Relaxed structures from a DFT study of gaseous SnF4(CO); name: carbonyltetrafluorotin

They can include metastable forms and fragments. An ion may have rearranged or come apart. Learned potentials proposed many of the starting structures.

The neutral form of SnF4(CO) (1 C, 4 F, 1 O and 1 Sn atoms, singlet), relaxed in ωB97X-D3(BJ):
7
pbc="F F F"
Sn -0.022 0.396 -0.753
F -1.195 -1.065 -0.977
F 1.791 -0.087 -0.551
F -0.069 1.273 -2.422
F -0.628 1.709 0.46
C 0.047 -0.852 1.627
O 0.077 -1.373 2.617

The cation of SnF4(CO) (1 C, 4 F, 1 O and 1 Sn atoms, charge +1, doublet), relaxed in ωB97X-D3(BJ):
7
pbc="F F F"
Sn 0.223 0.011 -1.287
F -1.024 -1.358 -1.21
F 2.005 -0.475 -1.369
F -0.303 1.637 -1.987
F 0.108 0.48 0.763
C -0.465 -0.342 2.019
O -0.543 0.047 3.071

The anion of SnF4(CO) (1 C, 4 F, 1 O and 1 Sn atoms, charge -1, doublet), relaxed in ωB97X-D3(BJ):
7
pbc="F F F"
Sn 0.575 -0.685 -0.904
F -0.067 -2.023 -2.268
F 1.466 0.185 0.688
F 1.017 0.72 -2.183
F -1.214 -0.119 -0.365
C -0.849 0.402 2.57
O -0.928 1.521 2.462

The neutral form of SnF3(CO) (1 C, 3 F, 1 O and 1 Sn atoms, doublet), relaxed in ωB97X-D3(BJ):
6
pbc="F F F"
Sn 1.422 -0.095 -0.062
F 0.716 -1.474 -1.2
F 0.923 1.653 -0.686
F 0.894 -0.357 1.768
C -1.419 0.092 0.058
O -2.536 0.182 0.122

The cation of SnF3(CO) (1 C, 3 F, 1 O and 1 Sn atoms, charge +1, singlet), relaxed in ωB97X-D3(BJ):
6
pbc="F F F"
Sn 0.818 -0.047 -0.156
F 0.781 -1.45 -1.364
F 1.039 1.667 -0.82
F 1.397 -0.391 1.569
C -1.474 0.079 0.282
O -2.561 0.143 0.49

The anion of SnF3(CO) (1 C, 3 F, 1 O and 1 Sn atoms, charge -1, singlet), relaxed in ωB97X-D3(BJ):
6
pbc="F F F"
Sn 1.724 -0.225 0.121
F 0.356 -0.746 -1.247
F 2.138 1.538 -0.721
F 0.353 0.508 1.384
C -2.252 -0.03 -0.011
O -2.319 -1.045 0.475
